Relaxed surfaces of Ti5AlPb2 (I4/mcm)

Miller indices refer to the conventional cell with roughly a = 10.6 Å, c = 5.2 Å. A slab's termination, or an adsorbate's site, needn't be the most stable one. Unless it was free, the lattice is the bulk crystal's, which may come from another functional.

A (110) slab (4 Al, 8 Pb and 20 Ti atoms), relaxed in r2SCAN with the first 18 atoms held:
32
Lattice="5.1683 0 0 0 15.2037 0 0 0 20.6855" pbc="T T F"
Pb 2.584 1.256 6.005
Pb 2.584 6.346 6.005
Pb 0 8.857 6.005
Pb 0 13.948 6.005
Ti 1.402 3.801 6.286
Ti 3.767 3.801 6.286
Ti 1.183 11.403 6.286
Ti 3.986 11.403 6.286
Ti 0 1.073 7.716
Ti 0 6.529 7.716
Ti 2.584 8.675 7.716
Ti 2.584 14.131 7.716
Pb 0 3.801 8.609
Pb 2.584 11.403 8.609
Ti 2.584 2.185 8.828
Ti 2.584 5.417 8.828
Ti 0 9.786 8.828
Ti 0 13.019 8.828
Al 1.292 0 9.806
Al 3.876 0 9.806
Al 1.292 7.602 9.806
Al 3.876 7.602 9.806
Ti 0 2.113 10.996
Ti 0 5.489 10.996
Ti 2.584 9.715 10.996
Ti 2.584 13.091 10.996
Pb 2.584 3.801 11.592
Pb 0 11.403 11.592
Ti 2.584 0.919 11.93
Ti 2.584 6.683 11.93
Ti 0 8.521 11.93
Ti 0 14.284 11.93

A (110) slab (4 Al, 8 Pb and 20 Ti atoms), relaxed in r2SCAN with the first 14 atoms held:
32
Lattice="5.1683 0 0 0 15.2037 0 0 0 20.6855" pbc="T T F"
Ti 2.584 0.92 6.185
Ti 2.584 6.682 6.185
Ti 0 8.522 6.185
Ti 0 14.284 6.185
Pb 2.584 3.801 6.573
Pb 0 11.403 6.573
Ti 0 2.134 7.146
Ti 0 5.468 7.146
Ti 2.584 9.735 7.146
Ti 2.584 13.07 7.146
Al 1.292 0 8.285
Al 3.876 0 8.285
Al 1.292 7.602 8.285
Al 3.876 7.602 8.285
Ti 2.584 2.227 9.293
Ti 2.584 5.375 9.293
Ti 0 9.829 9.293
Ti 0 12.977 9.293
Pb 0 3.801 9.37
Pb 2.584 11.403 9.37
Ti 0 1.108 10.496
Ti 0 6.494 10.496
Ti 2.584 8.71 10.496
Ti 2.584 14.096 10.496
Ti 1.388 3.801 11.735
Ti 3.781 3.801 11.735
Ti 1.196 11.403 11.735
Ti 3.972 11.403 11.735
Pb 2.584 1.279 12.124
Pb 2.584 6.323 12.124
Pb 0 8.881 12.124
Pb 0 13.925 12.124

A (110) slab with S added as an adsorbate (4 Al, 8 Pb, 1 S and 20 Ti atoms, net moment 0.6 μB), relaxed in r2SCAN with the first 18 atoms held:
33
Lattice="5.1683 0 0 0 15.2037 0 0 0 20.6855" pbc="T T F"
Pb 2.584 1.256 6.005
Pb 2.584 6.346 6.005
Pb 0 8.857 6.005
Pb 0 13.948 6.005
Ti 1.402 3.801 6.286
Ti 3.767 3.801 6.286
Ti 1.183 11.403 6.286
Ti 3.986 11.403 6.286
Ti 0 1.073 7.716
Ti 0 6.529 7.716
Ti 2.584 8.675 7.716
Ti 2.584 14.131 7.716
Pb 0 3.801 8.609
Pb 2.584 11.403 8.609
Ti 2.584 2.185 8.828
Ti 2.584 5.417 8.828
Ti 0 9.786 8.828
Ti 0 13.019 8.828
Al 1.301 0.01 9.836
Al 3.867 0.008 9.831
Al 1.291 7.597 9.802
Al 3.876 7.597 9.802
Ti 5.16 2.135 10.996
Ti 5.166 5.484 10.985
Ti 2.584 9.698 11.003
Ti 2.584 13.051 10.986
Pb 2.579 3.792 11.543
Pb 0 11.374 11.6
Ti 2.583 6.664 11.919
Ti 0 8.5 11.938
Ti 5.167 14.225 11.902
Ti 2.594 0.872 12.072
S 5.144 1.006 13.144
